Relaxed structures from a DFT study of the Al-terminated θ-CuAl2(110) / about 10 Å of melt-quenched TaN / Al-terminated θ-CuAl2(110) junction

They can include metastable forms and reference structures, such as a clean host or a free molecule. Learned potentials proposed many of the starting structures, and made any amorphous part.

The stack (80 Al, 48 Cu, 34 N and 34 Ta atoms), relaxed in r2SCAN under constraints:
196
Lattice="9.5987 0 0 -4.7994 8.4873 0 0 0 45" pbc="T T F"
Al 2.4 2.892 6.5
Al 7.199 2.892 6.5
Al 0 7.136 6.5
Al 4.799 7.136 6.5
Cu 1.2 0.77 7.27
Cu 3.6 0.77 7.27
Cu 5.999 0.77 7.27
Cu 8.399 0.77 7.27
Cu -1.2 5.014 7.27
Cu 1.2 5.014 7.27
Cu 3.6 5.014 7.27
Cu 5.999 5.014 7.27
Al 0 2.892 8.041
Al 4.799 2.892 8.041
Al -2.4 7.136 8.041
Al 2.4 7.136 8.041
Al 0 0 9.392
Al 4.799 0 9.392
Al 2.4 1.541 9.392
Al 7.199 1.541 9.392
Al -2.4 4.244 9.392
Al 2.4 4.244 9.392
Al 0 5.784 9.392
Al 4.799 5.784 9.392
Al 0 2.892 10.744
Al 4.799 2.892 10.744
Al -2.4 7.136 10.744
Al 2.4 7.136 10.744
Cu 1.206 0.763 11.525
Cu 3.602 0.774 11.514
Cu 6.004 0.773 11.495
Cu 8.405 0.767 11.508
Cu -1.197 5.023 11.487
Cu 1.204 5.011 11.508
Cu 3.6 5.015 11.514
Cu 6 5.019 11.501
Al 2.401 2.888 12.302
Al 7.206 2.897 12.259
Al -0.002 7.139 12.269
Al 4.799 7.134 12.317
Al 4.782 1.491 13.631
Al 0.032 1.558 13.606
Al 4.797 4.234 13.596
Al 0.015 4.291 13.606
Al -2.401 5.799 13.587
Al 2.377 8.456 13.579
Al 2.436 0.043 13.668
Al 2.386 5.734 13.652
Al 7.261 2.92 14.941
Al 2.418 2.895 14.952
Al 0.012 7.151 14.954
Al 4.71 7.093 15.052
Cu 8.397 0.761 15.572
Cu 5.975 5.02 15.648
Cu 6.006 0.804 15.669
Cu -1.161 5.022 15.662
Cu 1.222 0.706 15.778
Cu 3.549 5.002 15.77
Cu 1.18 5.063 15.905
Cu 3.603 0.703 16.072
Al 4.895 2.944 16.228
Al 0.059 2.863 16.334
Al -2.452 7.02 16.302
Al 2.331 7.218 16.541
Ta 2.6 2.948 17.788
Ta -2.328 4.273 17.895
Ta -0.237 6.938 17.93
N 0.743 1.916 17.996
Ta 4.915 5.953 18.021
Ta 8.55 0.66 18.15
Ta 5.226 1.229 18.298
N 3.288 4.878 18.288
N 1.873 7.834 18.326
Ta 2.365 0.041 18.662
N 7.489 2.353 18.66
N -0.639 5.022 18.785
N 5.119 7.75 18.897
N 3.383 1.794 19.295
Ta 1.568 5.262 19.262
Ta -0.055 3.08 19.522
N 6.038 5.076 19.558
Ta 6.406 3.157 20.335
N 0.349 6.771 20.301
N 5.614 1.248 20.367
Ta -1.671 5.997 20.421
Ta 1.923 8.129 20.386
Ta 0.182 0.13 20.792
N -2.347 8.029 20.772
N 0.911 2.021 20.943
N 2.785 5.472 21.112
Ta 3.742 1.102 21.245
N -1.475 3.628 21.202
Ta 4.826 5.357 21.299
Ta 2.163 3.488 21.597
N 8.039 0.36 21.724
N 5.215 3.482 22.06
Ta 0.841 5.987 22.187
N -1.237 6.181 22.545
Ta -0.457 2.275 22.618
Ta -3.057 7.308 22.713
N 5.124 0.477 22.922
N 0.586 0.516 23.001
N 3.056 2.136 22.98
N 0.854 4.053 22.95
Ta 7.076 4.278 23.015
N 5.412 5.741 23.326
Ta 7.084 0.158 23.437
N 7.183 2.239 23.478
Ta 4.998 2.346 23.812
N 1.463 6.61 23.975
Ta -0.489 7.593 24.192
Ta 1.692 1.418 24.371
N -2.416 7.91 24.591
Ta 0.154 4.478 24.853
N -2.024 4.533 24.956
Ta 5.387 5.092 25.243
N 7.842 0.19 25.347
N 1.615 3.235 25.509
N 4.253 3.449 25.476
Ta 7.615 2.372 25.56
N 4.632 0.566 25.677
N 3.587 6.093 25.894
Ta 1.758 7.055 25.906
N -0.398 6.326 26.06
N 1.124 0.745 26.254
Ta 2.819 4.353 26.635
Ta 4.504 7.888 26.576
N -3.501 6.443 26.685
Ta -1.902 7.907 26.651
Ta 5.126 2.065 26.832
Ta -1.928 4.928 26.984
Ta 0.475 2.458 27.082
Al 0.471 5.914 27.983
Al 7.633 1.934 28.255
Al 2.917 1.935 28.54
Al 5.45 6.106 28.538
Cu 1.709 8.137 28.699
Cu 4.133 4.026 29.008
Cu -0.638 8.337 28.991
Cu 4.11 8.26 29.042
Cu 1.693 3.995 29.087
Cu -0.687 3.983 29.151
Cu 6.501 4.013 29.196
Cu -3.084 8.341 29.16
Al 2.874 6.119 29.688
Al -1.738 6.198 29.729
Al 5.386 1.865 29.832
Al 0.439 1.9 29.95
Al 7.711 0.478 31.111
Al 0.536 7.545 31.08
Al 2.965 0.551 31.206
Al 7.714 3.218 31.236
Al 2.929 3.285 31.191
Al 0.528 4.794 31.194
Al 5.285 4.787 31.214
Al 5.324 7.52 31.195
Al 2.941 6.139 32.438
Al 5.33 1.892 32.499
Al -1.857 6.151 32.452
Al 0.526 1.906 32.588
Cu 1.738 8.25 33.242
Cu -0.672 4.045 33.309
Cu 1.73 4.038 33.294
Cu 4.13 4.019 33.3
Cu 6.529 4.026 33.297
Cu -3.06 8.258 33.291
Cu -0.653 8.253 33.285
Cu 4.128 8.257 33.293
Al 2.934 1.9 34.05
Al 7.734 1.9 34.05
Al 0.535 6.143 34.05
Al 5.334 6.143 34.05
Al 0.535 0.548 35.402
Al 5.334 0.548 35.402
Al 0.535 3.251 35.402
Al 5.334 3.251 35.402
Al -1.865 4.792 35.402
Al 2.934 4.792 35.402
Al -1.865 7.495 35.402
Al 2.934 7.495 35.402
Al 2.934 1.9 36.753
Al 7.734 1.9 36.753
Al 0.535 6.143 36.753
Al 5.334 6.143 36.753
Cu -0.665 4.022 37.524
Cu 1.734 4.022 37.524
Cu 4.134 4.022 37.524
Cu 6.534 4.022 37.524
Cu -3.065 8.265 37.524
Cu -0.665 8.265 37.524
Cu 1.734 8.265 37.524
Cu 4.134 8.265 37.524
Al 0.535 1.9 38.294
Al 5.334 1.9 38.294
Al -1.865 6.143 38.294
Al 2.934 6.143 38.294

The stack (80 Al, 48 Cu, 34 N and 34 Ta atoms), relaxed in r2SCAN under constraints:
196
Lattice="9.5987 0 0 -4.7994 8.4873 0 0 0 45" pbc="T T F"
Al 2.4 2.892 6.5
Al 7.199 2.892 6.5
Al 0 7.136 6.5
Al 4.799 7.136 6.5
Cu 1.2 0.77 7.27
Cu 3.6 0.77 7.27
Cu 5.999 0.77 7.27
Cu 8.399 0.77 7.27
Cu -1.2 5.014 7.27
Cu 1.2 5.014 7.27
Cu 3.6 5.014 7.27
Cu 5.999 5.014 7.27
Al 0 2.892 8.041
Al 4.799 2.892 8.041
Al -2.4 7.136 8.041
Al 2.4 7.136 8.041
Al 0 0 9.392
Al 4.799 0 9.392
Al 2.4 1.541 9.392
Al 7.199 1.541 9.392
Al -2.4 4.244 9.392
Al 2.4 4.244 9.392
Al 0 5.784 9.392
Al 4.799 5.784 9.392
Al 0 2.892 10.744
Al 4.799 2.892 10.744
Al -2.4 7.136 10.744
Al 2.4 7.136 10.744
Cu 8.407 0.747 11.522
Cu 1.197 0.767 11.506
Cu 3.605 0.772 11.488
Cu 6.015 0.782 11.498
Cu -1.201 5.014 11.479
Cu 1.209 5.015 11.49
Cu 3.608 5.028 11.53
Cu 5.992 5.02 11.543
Al 2.391 2.898 12.245
Al 0.016 7.133 12.229
Al 7.215 2.899 12.289
Al 4.808 7.137 12.426
Al 2.372 0.006 13.585
Al 0.015 1.505 13.646
Al 4.841 1.583 13.554
Al -0.006 4.231 13.579
Al -2.392 5.787 13.608
Al 2.386 5.767 13.626
Al 7.237 0.013 13.653
Al 4.82 4.349 13.715
Al 2.355 2.933 14.918
Al 0.088 7.182 14.901
Al 7.289 2.929 14.954
Al 4.774 7.195 15.259
Cu 3.58 0.843 15.519
Cu -1.193 5.076 15.638
Cu 6.024 0.76 15.734
Cu 1.167 5.023 15.686
Cu 8.411 0.852 15.841
Cu 3.547 5.041 15.808
Cu 1.206 0.84 15.874
Cu 5.999 5.006 15.992
Al 4.8 2.805 16.206
Al -2.27 7.293 16.261
Al 0.058 2.987 16.618
Al 2.321 7.231 16.594
Ta 7.25 2.312 17.82
Ta 4.497 0.485 17.984
Ta 2.476 2.226 17.961
N -1.519 7.242 18.006
N 5.587 5.373 18.05
Ta 0.003 0.353 18.336
Ta -2.051 5.311 18.288
N -0.764 3.669 18.378
N 1.804 6.715 18.374
Ta 1.156 4.804 18.453
Ta 3.877 6.196 18.807
Ta 5.025 3.588 18.902
N 3.002 4.129 18.884
N 5.775 1.631 19.193
N 8.168 1.304 19.38
N 1.354 1.552 19.648
Ta 1.9 8.266 19.694
N 5.252 7.372 19.78
Ta -2.347 8.109 19.796
N -1.92 5.788 20.232
N -0.19 8.118 20.165
Ta -0.221 2.589 20.429
N 0.738 4.532 20.436
Ta 4.543 1.672 20.884
N 5.585 3.702 20.928
Ta 2.757 4.81 21.075
Ta -0.13 6.303 21.064
Ta 5.83 5.793 21.206
N 1.874 6.854 21.412
Ta 3.829 7.632 21.606
N -0.055 1.027 21.743
N 3.028 2.862 21.739
N -2.728 7.649 21.769
Ta 1.947 1.184 22.191
N 5.777 1.292 22.315
N -1.104 3.318 22.405
Ta 6.459 3.236 22.654
N 3.752 5.589 22.816
N -0.301 6.414 23.002
N 6.633 5.193 23.182
N 3.185 8.236 23.441
N 3.391 0.503 23.521
Ta 1.741 6.695 23.542
Ta -0.626 1.626 23.618
Ta -2.221 7.118 23.618
Ta 2.752 3.747 23.676
N 1.327 2.339 23.874
N 4.749 3.337 24.075
Ta -0.762 4.722 24.052
Ta 5.036 1.271 24.223
N 7.134 2.066 24.546
Ta 4.93 5.45 24.609
N 1.323 4.992 24.733
N 0.854 7.953 25.016
Ta 2.076 0.767 25.231
N -3.439 7.153 25.257
Ta 7.555 0.105 25.475
N -0.048 1.039 25.562
N 3.582 6.656 25.601
Ta 0.736 3.163 25.797
N -0.968 4.407 26.128
Ta 4.105 3.069 26.205
N 5.837 4.411 26.235
Ta 7.184 2.876 26.414
Ta -2.275 5.932 26.519
Ta 2.525 5.259 26.669
Ta 4.958 7.852 26.846
Ta 5 0.117 26.891
Al 0.034 4.731 27.925
Al 2.541 0.359 27.968
Al 5.059 4.741 28.102
Al 7.405 0.369 28.193
Cu 1.407 2.605 28.499
Cu -0.99 2.501 28.743
Cu 1.373 6.726 28.737
Cu 3.787 2.416 28.807
Cu 6.125 2.435 28.791
Cu -1.005 6.798 28.751
Cu -3.41 6.734 28.932
Cu 3.757 6.685 28.952
Al -2.192 4.606 29.509
Al 0.231 0.418 29.581
Al 2.538 4.597 29.585
Al 4.975 0.327 29.697
Al 7.394 1.739 30.898
Al 2.539 1.769 30.869
Al 0.18 3.232 30.854
Al 4.959 3.196 30.925
Al 0.165 5.987 30.912
Al 4.969 5.92 30.993
Al -2.215 7.495 30.96
Al 2.551 7.485 30.969
Al 0.163 0.355 32.24
Al -2.236 4.591 32.199
Al 4.957 0.343 32.324
Al 2.561 4.59 32.275
Cu -1.038 2.481 33.021
Cu 1.358 2.472 33.008
Cu 3.759 2.468 33.047
Cu 6.163 2.475 33.038
Cu -3.437 6.721 33.054
Cu -1.04 6.693 33.051
Cu 1.361 6.702 33.052
Cu 3.761 6.719 33.064
Al 2.56 0.349 33.804
Al 7.359 0.349 33.804
Al 0.16 4.592 33.804
Al 4.96 4.592 33.804
Al 0.16 1.7 35.155
Al 4.96 1.7 35.155
Al 2.56 3.241 35.155
Al 7.359 3.241 35.155
Al -2.24 5.944 35.155
Al 2.56 5.944 35.155
Al 0.16 7.485 35.155
Al 4.96 7.485 35.155
Al 2.56 0.349 36.507
Al 7.359 0.349 36.507
Al 0.16 4.592 36.507
Al 4.96 4.592 36.507
Cu -1.04 2.471 37.277
Cu 1.36 2.471 37.277
Cu 3.76 2.471 37.277
Cu 6.159 2.471 37.277
Cu -3.439 6.714 37.277
Cu -1.04 6.714 37.277
Cu 1.36 6.714 37.277
Cu 3.76 6.714 37.277
Al 0.16 0.349 38.047
Al 4.96 0.349 38.047
Al -2.24 4.592 38.047
Al 2.56 4.592 38.047

The stack (80 Al, 48 Cu, 34 N and 34 Ta atoms), relaxed in r2SCAN under constraints:
196
Lattice="9.5987 0 0 -4.7994 8.4873 0 0 0 45" pbc="T T F"
Al 2.4 2.892 6.5
Al 7.199 2.892 6.5
Al 0 7.136 6.5
Al 4.799 7.136 6.5
Cu 1.2 0.77 7.27
Cu 3.6 0.77 7.27
Cu 5.999 0.77 7.27
Cu 8.399 0.77 7.27
Cu -1.2 5.014 7.27
Cu 1.2 5.014 7.27
Cu 3.6 5.014 7.27
Cu 5.999 5.014 7.27
Al 0 2.892 8.041
Al 4.799 2.892 8.041
Al -2.4 7.136 8.041
Al 2.4 7.136 8.041
Al 0 0 9.392
Al 4.799 0 9.392
Al 2.4 1.541 9.392
Al 7.199 1.541 9.392
Al -2.4 4.244 9.392
Al 2.4 4.244 9.392
Al 0 5.784 9.392
Al 4.799 5.784 9.392
Al 0 2.892 10.744
Al 4.799 2.892 10.744
Al -2.4 7.136 10.744
Al 2.4 7.136 10.744
Cu 5.994 0.746 11.513
Cu 8.391 0.747 11.483
Cu 1.2 0.77 11.487
Cu 3.606 0.763 11.508
Cu -1.185 5.023 11.516
Cu 3.587 5.027 11.514
Cu 5.994 5.029 11.48
Cu 1.199 5.036 11.551
Al 7.2 2.894 12.18
Al 2.4 2.894 12.277
Al 4.796 7.141 12.323
Al -0.006 7.126 12.419
Al -0.006 1.615 13.52
Al 7.2 0.035 13.63
Al 4.772 1.458 13.636
Al 4.781 4.227 13.561
Al -2.394 5.744 13.597
Al -2.35 8.456 13.56
Al 0.033 4.34 13.732
Al 2.406 5.771 13.696
Al 7.283 2.919 14.798
Al 2.348 2.914 14.943
Al 4.729 7.08 15.048
Al 0.001 7.142 15.192
Cu 1.204 0.699 15.469
Cu 6.04 4.918 15.604
Cu 8.408 0.915 15.664
Cu 3.583 4.965 15.749
Cu 5.999 0.804 15.757
Cu -1.177 5.039 15.872
Cu 3.527 0.735 16.015
Al 4.781 2.865 16.106
Cu 1.253 5.07 16.082
Al -2.55 7.081 16.35
Al 2.457 7.278 16.437
Al 0.19 2.792 16.587
Ta 6.987 2.718 17.669
Ta 9.581 0.015 17.779
Ta 2.805 3.119 17.913
N -0.826 3.749 17.89
Ta 4.883 5.555 17.941
N 1.157 1.828 18.11
N -3.202 6.907 18.239
Ta 5.114 0.791 18.347
Ta 2.491 0.194 18.756
N 6.324 4.309 18.831
Ta -1.494 5.398 18.836
Ta 1.405 6.435 18.848
N 3.51 7.112 18.758
N -0.435 7.314 18.911
N 3.691 4.439 19.249
N 3.613 1.891 19.42
Ta -0.195 2.561 19.492
Ta 7.626 0.404 19.887
Ta 5.191 3.128 20.077
N -1.15 4.495 20.524
N 5.773 1.01 20.616
Ta 3.701 6.018 20.679
N -2.033 8.097 20.778
N 1.077 2.909 21.004
Ta 0.871 4.971 21.068
Ta -0.053 7.788 21.128
Ta 2.516 1.698 21.258
N 5.541 5.253 21.437
N 3.968 7.972 21.432
Ta -3.614 7.397 21.771
N 4.031 2.716 22.03
Ta -2.12 4.714 22.332
N 2.633 5.421 22.297
Ta -0.428 1.385 22.499
N -0.066 6.089 22.471
Ta 5.889 1.918 22.647
N 1.61 0.836 22.952
N 4.711 0.242 23.236
N -0.54 3.366 23.184
Ta 4.335 4.39 23.233
Ta 3.266 7.293 23.345
N 7.416 0.773 23.403
N -2.734 6.519 23.395
N 6.306 3.629 23.761
Ta 1.169 4.842 23.96
Ta 3.257 1.682 24.108
Ta -0.901 7.04 24.103
N 2.776 3.653 24.296
N 4.504 6.155 24.459
Ta -3.657 8.036 24.663
N 1.787 6.612 24.77
Ta -1.346 3.199 25.02
Ta 6.128 0.186 25.057
Ta 6.269 5.242 25.223
N 1.93 1.238 25.716
N 4.624 1.629 25.714
N 0.466 4.038 25.756
N 7.112 1.77 25.851
N -2.135 6.912 25.923
Ta 3.415 6.334 26.225
N 4.758 4.601 26.498
Ta -0.625 5.596 26.528
N 4.873 7.68 26.556
Ta 3.498 0.225 26.668
N -2.173 4.25 26.766
Ta 8.388 0.732 26.942
Ta 1.023 2.488 26.91
Ta 5.678 2.901 26.959
Al 1.138 7.674 27.885
Al -3.85 7.636 28.254
Al 3.308 3.315 28.439
Al -1.416 3.371 28.386
Cu 2.141 5.478 28.665
Cu 4.58 5.433 28.868
Cu 2.207 1.164 29.028
Cu 4.627 1.225 28.969
Cu 6.991 1.29 29.1
Cu -2.615 5.537 29.076
Cu -0.191 5.452 29.094
Cu -0.164 1.266 29.22
Al -1.315 7.602 29.622
Al 3.327 7.565 29.631
Al 1.013 3.371 29.852
Al 5.759 3.365 29.858
Al 3.347 4.741 31.033
Al 5.781 0.453 31.122
Al 3.394 1.965 31.129
Al -1.419 4.711 31.147
Al 1.01 6.21 31.09
Al 5.732 6.193 31.104
Al 1.02 0.406 31.187
Al 8.189 1.996 31.222
Al -1.412 7.575 32.408
Al 3.374 7.563 32.358
Al 0.989 3.328 32.513
Al 5.775 3.335 32.499
Cu 2.191 1.204 33.247
Cu 4.584 1.206 33.232
Cu -2.624 5.464 33.233
Cu -0.221 5.47 33.24
Cu 2.178 5.457 33.21
Cu 4.565 5.453 33.22
Cu -0.219 1.185 33.269
Cu 6.978 1.185 33.257
Al -1.421 3.327 34.002
Al 3.378 3.327 34.002
Al -3.821 7.57 34.002
Al 0.978 7.57 34.002
Al 3.378 0.435 35.353
Al 8.177 0.435 35.353
Al 0.978 1.975 35.353
Al 5.778 1.975 35.353
Al 0.978 4.678 35.353
Al 5.778 4.678 35.353
Al -1.421 6.219 35.353
Al 3.378 6.219 35.353
Al -1.421 3.327 36.705
Al 3.378 3.327 36.705
Al -3.821 7.57 36.705
Al 0.978 7.57 36.705
Cu -0.221 1.205 37.475
Cu 2.178 1.205 37.475
Cu 4.578 1.205 37.475
Cu 6.978 1.205 37.475
Cu -2.621 5.449 37.475
Cu -0.221 5.449 37.475
Cu 2.178 5.449 37.475
Cu 4.578 5.449 37.475
Al 0.978 3.327 38.245
Al 5.778 3.327 38.245
Al -1.421 7.57 38.245
Al 3.378 7.57 38.245

One of the parted halves (48 Al, 32 Cu, 34 N and 34 Ta atoms), relaxed in r2SCAN with the first 28 atoms held:
148
Lattice="9.5987 0 0 -4.7994 8.4873 0 0 0 45" pbc="T T F"
Al 2.934 1.9 34.05
Al 7.734 1.9 34.05
Al 0.535 6.143 34.05
Al 5.334 6.143 34.05
Al 0.535 0.548 35.402
Al 5.334 0.548 35.402
Al 0.535 3.251 35.402
Al 5.334 3.251 35.402
Al -1.865 4.792 35.402
Al 2.934 4.792 35.402
Al -1.865 7.495 35.402
Al 2.934 7.495 35.402
Al 2.934 1.9 36.753
Al 7.734 1.9 36.753
Al 0.535 6.143 36.753
Al 5.334 6.143 36.753
Cu -0.665 4.022 37.524
Cu 1.734 4.022 37.524
Cu 4.134 4.022 37.524
Cu 6.534 4.022 37.524
Cu -3.065 8.265 37.524
Cu -0.665 8.265 37.524
Cu 1.734 8.265 37.524
Cu 4.134 8.265 37.524
Al 0.535 1.9 38.294
Al 5.334 1.9 38.294
Al -1.865 6.143 38.294
Al 2.934 6.143 38.294
Al -0.13 7.264 15.022
Al 2.409 2.984 15.051
Al 7.129 3.043 15.157
Cu 8.316 0.903 15.339
Cu 5.856 0.945 15.391
Al 4.612 7.228 15.5
Cu 1.223 0.798 15.56
Cu -1.254 5.12 15.582
Cu 1.085 5.171 15.687
Cu 5.844 5.145 15.774
Al 0.013 2.931 16.08
Cu 3.413 5.112 16.064
Al 4.758 3.041 16.165
Cu 3.55 0.787 16.26
Al -2.465 7.116 16.293
Al 2.183 7.393 16.346
N 0.55 2.272 17.846
Ta 2.508 2.961 17.895
Ta -2.361 4.54 17.913
Ta 8.467 0.783 17.996
Ta -0.136 7.046 18.062
N 1.709 8.201 18.074
N 3.137 4.885 18.236
Ta 5.259 1.42 18.304
Ta 4.741 6.154 18.311
N 7.431 2.55 18.552
N -0.546 5.094 18.744
N -4.327 8.115 18.666
Ta 2.496 0.037 18.753
N 3.321 1.888 19.389
Ta 1.617 5.272 19.436
Ta -0.164 3.158 19.515
N 6.019 5.184 19.601
N 5.677 1.353 20.341
Ta 6.37 3.275 20.324
Ta 1.953 8.187 20.258
N 0.392 6.868 20.353
Ta -1.59 6.011 20.459
Ta 0.12 0.051 20.706
N -2.311 8.015 20.815
N 0.784 1.976 20.858
Ta 3.841 1.049 21.249
N -1.514 3.684 21.209
N 2.721 5.302 21.296
Ta 4.739 5.417 21.356
N 8.002 0.364 21.664
Ta 2.022 3.37 21.661
N 5.262 3.51 22.072
Ta 0.852 5.976 22.24
Ta -0.5 2.19 22.576
N -1.22 6.184 22.592
Ta -3.06 7.338 22.731
N 0.544 0.452 22.95
N 5.167 0.476 22.879
N 3.071 2.089 22.901
N 0.731 4.042 22.975
Ta 7.08 4.3 23.03
N 5.422 5.759 23.348
Ta 7.113 0.147 23.418
N 7.184 2.254 23.487
Ta 5.022 2.351 23.825
N 1.467 6.633 24
Ta -0.481 7.649 24.185
Ta 1.643 1.447 24.334
N -2.414 7.943 24.584
Ta 0.174 4.549 24.945
N -1.999 4.538 24.964
N 7.858 0.214 25.338
Ta 5.383 5.112 25.266
N 1.659 3.248 25.432
N 4.25 3.468 25.461
N 4.642 0.625 25.647
Ta 7.621 2.386 25.563
N 3.581 6.118 25.908
Ta 1.752 7.113 25.926
N -0.414 6.388 26.059
N 1.114 0.785 26.219
Ta 2.808 4.377 26.629
Ta 4.51 7.923 26.585
Ta -1.907 7.952 26.634
N -3.501 6.484 26.692
Ta 5.137 2.107 26.832
Ta 0.476 2.525 27.048
Ta -1.941 4.95 26.996
Al 0.497 5.83 27.924
Al 7.645 1.941 28.25
Al 2.918 1.94 28.524
Al 5.449 6.116 28.541
Cu 1.708 8.135 28.687
Cu 4.14 4.029 29.002
Cu -0.633 8.35 28.984
Cu 1.703 3.982 29.11
Cu 4.112 8.265 29.051
Cu -0.69 3.982 29.163
Cu 6.503 4.021 29.202
Cu -3.076 8.344 29.156
Al 2.867 6.118 29.668
Al -1.715 6.206 29.721
Al 5.391 1.87 29.829
Al 0.447 1.901 29.94
Al 7.712 0.48 31.113
Al 0.538 7.55 31.077
Al 2.967 0.552 31.205
Al 7.715 3.216 31.24
Al 2.933 3.283 31.193
Al 0.528 4.797 31.198
Al 5.284 4.79 31.216
Al 5.329 7.523 31.192
Al 2.939 6.14 32.428
Al 5.331 1.892 32.5
Al -1.857 6.151 32.451
Al 0.527 1.907 32.584
Cu 1.739 8.248 33.242
Cu -0.672 4.045 33.311
Cu 1.73 4.039 33.296
Cu 4.129 4.021 33.299
Cu 6.529 4.027 33.298
Cu -3.06 8.257 33.291
Cu -0.653 8.254 33.284
Cu 4.128 8.256 33.293

One of the parted halves (32 Al and 16 Cu atoms), relaxed in r2SCAN with the first 28 atoms held:
48
Lattice="9.5987 0 0 -4.7994 8.4873 0 0 0 45" pbc="T T F"
Al 2.4 2.892 6.5
Al 7.199 2.892 6.5
Al 0 7.136 6.5
Al 4.799 7.136 6.5
Cu 1.2 0.77 7.27
Cu 3.6 0.77 7.27
Cu 5.999 0.77 7.27
Cu 8.399 0.77 7.27
Cu -1.2 5.014 7.27
Cu 1.2 5.014 7.27
Cu 3.6 5.014 7.27
Cu 5.999 5.014 7.27
Al 0 2.892 8.041
Al 4.799 2.892 8.041
Al -2.4 7.136 8.041
Al 2.4 7.136 8.041
Al 0 0 9.392
Al 4.799 0 9.392
Al 2.4 1.541 9.392
Al 7.199 1.541 9.392
Al -2.4 4.244 9.392
Al 2.4 4.244 9.392
Al 0 5.784 9.392
Al 4.799 5.784 9.392
Al 0 2.892 10.744
Al 4.799 2.892 10.744
Al -2.4 7.136 10.744
Al 2.4 7.136 10.744
Cu 1.2 0.77 11.476
Cu 3.599 0.771 11.489
Cu 6 0.771 11.478
Cu 8.4 0.771 11.486
Cu -1.2 5.014 11.481
Cu 1.2 5.013 11.488
Cu 3.601 5.015 11.48
Cu 5.999 5.011 11.488
Al 2.399 2.893 12.317
Al 7.201 2.892 12.32
Al 0 7.135 12.32
Al 4.8 7.135 12.326
Al 2.392 0.014 13.609
Al 7.19 0.009 13.606
Al 0.009 1.527 13.61
Al 4.807 1.528 13.606
Al -0.006 4.256 13.612
Al 4.791 4.255 13.613
Al -2.391 5.772 13.614
Al 2.407 5.767 13.614

One of the parted halves (48 Al, 32 Cu, 34 N and 34 Ta atoms), relaxed in r2SCAN with the first 28 atoms held:
148
Lattice="9.5987 0 0 -4.7994 8.4873 0 0 0 45" pbc="T T F"
Al 2.56 0.349 33.804
Al 7.359 0.349 33.804
Al 0.16 4.592 33.804
Al 4.96 4.592 33.804
Al 0.16 1.7 35.155
Al 4.96 1.7 35.155
Al 2.56 3.241 35.155
Al 7.359 3.241 35.155
Al -2.24 5.944 35.155
Al 2.56 5.944 35.155
Al 0.16 7.485 35.155
Al 4.96 7.485 35.155
Al 2.56 0.349 36.507
Al 7.359 0.349 36.507
Al 0.16 4.592 36.507
Al 4.96 4.592 36.507
Cu -1.04 2.471 37.277
Cu 1.36 2.471 37.277
Cu 3.76 2.471 37.277
Cu 6.159 2.471 37.277
Cu -3.439 6.714 37.277
Cu -1.04 6.714 37.277
Cu 1.36 6.714 37.277
Cu 3.76 6.714 37.277
Al 0.16 0.349 38.047
Al 4.96 0.349 38.047
Al -2.24 4.592 38.047
Al 2.56 4.592 38.047
Al -0.057 7.245 14.875
Al 7.18 2.898 15.027
Al 2.242 3.004 15.132
Cu 3.455 0.858 15.373
Cu -1.33 5.085 15.393
Cu 1.044 5.114 15.522
Cu 5.927 0.788 15.617
Cu 8.281 0.816 16.038
Cu 1.143 0.877 16.109
Al 4.701 2.808 16.097
Cu 5.944 4.925 16.15
Al -2.356 7.275 16.138
Cu 3.419 4.976 16.164
Al 4.645 7.146 16.212
Al -0.04 3.036 16.426
Al 2.05 7.19 16.557
Ta 7.271 2.377 17.848
Ta 4.503 0.511 17.878
N -1.47 7.272 17.882
Ta 2.433 2.219 18.122
N -0.757 3.764 18.163
Ta 1.145 4.805 18.284
Ta -1.997 5.419 18.28
N 1.734 6.777 18.438
Ta -0.025 0.434 18.467
N 5.697 5.403 18.639
N 3.019 4.23 18.689
Ta 4.962 3.53 18.829
Ta 3.819 6.26 18.754
N 5.762 1.614 19.11
N 8.159 1.513 19.481
Ta 1.94 8.349 19.731
N 1.413 1.514 19.797
N 5.233 7.481 19.809
Ta -2.241 8.131 19.809
N -0.149 8.144 20.126
N -1.741 5.863 20.21
N 0.804 4.564 20.361
Ta -0.142 2.626 20.494
Ta 4.513 1.69 20.818
N 5.659 3.711 20.864
Ta 5.917 5.791 20.857
Ta 2.795 4.763 21.05
Ta 0.045 6.321 21.062
N 1.97 6.926 21.417
Ta 3.924 7.592 21.627
N -2.796 7.626 21.743
N -0.055 1.055 21.788
N 3.039 2.864 21.761
Ta 1.952 1.153 22.174
N 5.813 1.343 22.255
N -1.1 3.356 22.456
Ta 6.453 3.285 22.605
N 3.594 5.554 22.92
N 6.48 5.252 23.043
N -0.254 6.376 22.988
N 3.404 0.444 23.488
N 3.216 8.244 23.455
Ta -0.626 1.627 23.646
Ta 1.817 6.682 23.582
Ta -2.197 7.051 23.578
Ta 2.756 3.709 23.712
N 1.335 2.295 23.888
Ta 5.052 1.251 24.142
N 4.763 3.313 24.06
Ta -0.693 4.704 24.087
N 7.148 2.076 24.567
Ta 4.936 5.438 24.61
N 1.317 4.953 24.762
N 0.852 7.978 25.009
Ta 2.089 0.708 25.209
N -3.448 7.12 25.204
Ta 7.553 0.108 25.491
N -0.024 0.991 25.565
N 3.53 6.628 25.573
Ta 0.74 3.11 25.84
Ta 4.12 3.023 26.186
N -0.948 4.381 26.152
N 5.833 4.39 26.216
Ta 7.184 2.866 26.429
Ta -2.264 5.907 26.488
Ta 2.53 5.214 26.685
Ta 4.95 7.777 26.811
Ta 4.995 0.142 26.882
Al 2.525 0.367 27.943
Al 0.032 4.721 27.94
Al 5.058 4.731 28.081
Al 7.406 0.364 28.198
Cu 1.398 2.607 28.553
Cu 1.366 6.729 28.722
Cu -1.012 6.802 28.734
Cu 3.777 2.428 28.802
Cu 6.119 2.429 28.803
Cu -0.995 2.494 28.759
Cu -3.41 6.728 28.922
Cu 3.753 6.675 28.944
Al -2.203 4.604 29.502
Al 0.233 0.406 29.566
Al 2.532 4.607 29.606
Al 4.961 0.327 29.689
Al 7.391 1.732 30.902
Al 2.537 1.767 30.872
Al 0.176 3.239 30.865
Al 4.955 3.197 30.927
Al 0.16 5.994 30.905
Al 4.969 5.922 30.99
Al -2.219 7.495 30.952
Al 2.551 7.479 30.963
Al 0.165 0.353 32.232
Al -2.235 4.591 32.194
Al 4.955 0.344 32.322
Al 2.562 4.59 32.289
Cu -1.039 2.479 33.021
Cu 1.357 2.47 33.011
Cu 3.759 2.468 33.049
Cu 6.162 2.475 33.038
Cu -1.041 6.694 33.048
Cu -3.437 6.721 33.052
Cu 1.36 6.705 33.05
Cu 3.761 6.721 33.066
